Relaxed surfaces of TaWTcC2N (Amm2)

Miller indices refer to the conventional cell with roughly a = 2.8 Å, b = 2.9 Å, c = 15.1 Å. A slab's termination, or an adsorbate's site, needn't be the most stable one. Unless it was free, the lattice is the bulk crystal's, which may come from another functional.

A (001) slab (4 C, 2 N, 2 Ta, 2 Tc and 2 W atoms), relaxed in r2SCAN with the first 4 atoms held:
12
Lattice="2.8306 0 0 0 2.8941 0 0 0 28.3429" pbc="T T F"
C 1.415 0 12.532
W 0 1.447 13.325
N 1.415 1.447 15.018
Ta 0 0 15.904
N 1.415 0 7.643
Ta 0 1.447 8.279
C 1.415 1.447 10.018
Tc 0 0 10.859
C 1.415 0 17.599
Tc 0 1.447 18.414
C 1.415 1.447 20.162
W 0 0 20.817
